Relaxed structures: F-43m ZnTe(110) on Fm-3m LiI(100)

2 cells of ZnTe(110) on 3 of LiI(100), with [1-10] along [011]; the film is strained by +4.1% and −1.9% in the plane and −1.2% along its normal. The learned potential PET-MAD placed the film on the substrate, for up to three pairs of terminations. DFT then relaxed up to 6 Å on each side of the interface, with the rest of the substrate held and the rest of the film rigid, and the same atoms of each slab alone.

The interface (21 I, 21 Li, 18 Te and 18 Zn atoms), relaxed in r2SCAN+rVV10:
78
Lattice="4.2215 0 0 0 12.6645 0 0 0 51.2" pbc="T T F"
I 2.116 2.107 6.581
I 2.116 6.328 6.581
I 2.116 10.55 6.581
Li 0.005 0.001 6.847
Li 0.005 4.223 6.847
Li 0.005 8.444 6.847
Li 2.124 2.118 9.509
Li 2.124 6.339 9.509
Li 2.124 10.561 9.509
I 0.003 4.219 9.641
I 0.003 8.441 9.641
I 0.003 12.662 9.641
Li 0 0 12.559
I 2.111 2.111 12.559
Li 0 4.221 12.559
I 2.111 6.332 12.559
Li 0 8.443 12.559
I 2.111 10.554 12.559
I 0 0 15.544
Li 2.111 2.111 15.544
I 0 4.221 15.544
Li 2.111 6.332 15.544
I 0 8.443 15.544
Li 2.111 10.554 15.544
Li 0 0 18.529
I 2.111 2.111 18.529
Li 0 4.221 18.529
I 2.111 6.332 18.529
Li 0 8.443 18.529
I 2.111 10.554 18.529
I 0.001 12.626 21.345
Li 2.117 2.164 21.436
Li 2.112 6.299 21.427
I 0.002 4.292 21.538
Li 2.111 10.56 21.557
I 0.001 8.37 21.658
Li 0.001 0.044 24.128
I 2.112 2.011 24.214
I 2.114 10.696 24.444
Li 0.004 8.798 24.597
Li 0.002 4.014 24.844
I 2.114 6.063 25.117
Te 0.009 8.758 27.444
Te 0.009 2.61 27.488
Zn 2.119 7.27 27.649
Zn 2.119 1.292 28.085
Zn 0.009 10.292 29.543
Te 2.119 11.899 29.625
Zn 0.011 4.04 29.692
Te 2.122 5.593 29.664
Te 0.01 8.787 31.739
Zn 2.123 0.827 31.764
Te 0.012 2.412 31.773
Zn 2.121 7.198 31.759
Zn 0.012 4.008 33.879
Te 2.122 5.599 33.879
Zn 0.012 10.34 33.879
Te 2.122 11.931 33.879
Zn 2.123 0.842 36.004
Te 0.011 2.432 36.004
Zn 2.123 7.174 36.004
Te 0.011 8.765 36.004
Zn 0.012 4.008 38.128
Te 2.122 5.599 38.128
Zn 0.012 10.34 38.128
Te 2.122 11.931 38.128
Zn 2.122 0.853 40.227
Zn 2.122 7.185 40.227
Te 0.011 2.447 40.262
Te 0.011 8.779 40.262
Te 2.118 5.588 42.348
Te 2.118 11.92 42.348
Zn 0.009 3.992 42.446
Zn 0.009 10.325 42.446
Zn 2.114 1.305 43.918
Zn 2.114 7.637 43.918
Te 0.005 2.566 44.655
Te 0.005 8.899 44.655

The strained slab of F-43m ZnTe(110) alone (18 Te and 18 Zn atoms), relaxed in r2SCAN+rVV10:
36
Lattice="4.2215 0 0 0 12.6645 0 0 0 30.72" pbc="T T F"
Te 0.008 2.562 6.708
Te 0.008 8.898 6.712
Zn 2.118 1.301 7.445
Zn 2.117 7.637 7.449
Zn 0.011 3.985 8.919
Zn 0.012 10.322 8.921
Te 2.119 5.58 9.018
Te 2.12 11.917 9.016
Zn 2.123 0.846 11.138
Te 0.011 2.439 11.104
Zn 2.124 7.179 11.137
Te 0.013 8.774 11.101
Zn 0.015 4 13.236
Te 2.125 5.591 13.236
Zn 0.015 10.333 13.236
Te 2.125 11.924 13.236
Zn 2.126 0.834 15.361
Te 0.014 2.425 15.361
Zn 2.126 7.167 15.361
Te 0.014 8.758 15.361
Zn 0.015 4 17.485
Te 2.125 5.591 17.485
Zn 0.015 10.333 17.485
Te 2.125 11.924 17.485
Zn 2.125 0.845 19.584
Te 0.014 2.44 19.619
Zn 2.125 7.178 19.584
Te 0.014 8.772 19.619
Te 2.121 5.58 21.705
Te 2.121 11.913 21.705
Zn 0.012 3.985 21.803
Zn 0.012 10.318 21.803
Zn 2.117 1.298 23.275
Zn 2.117 7.63 23.275
Te 0.008 2.559 24.012
Te 0.008 8.892 24.012
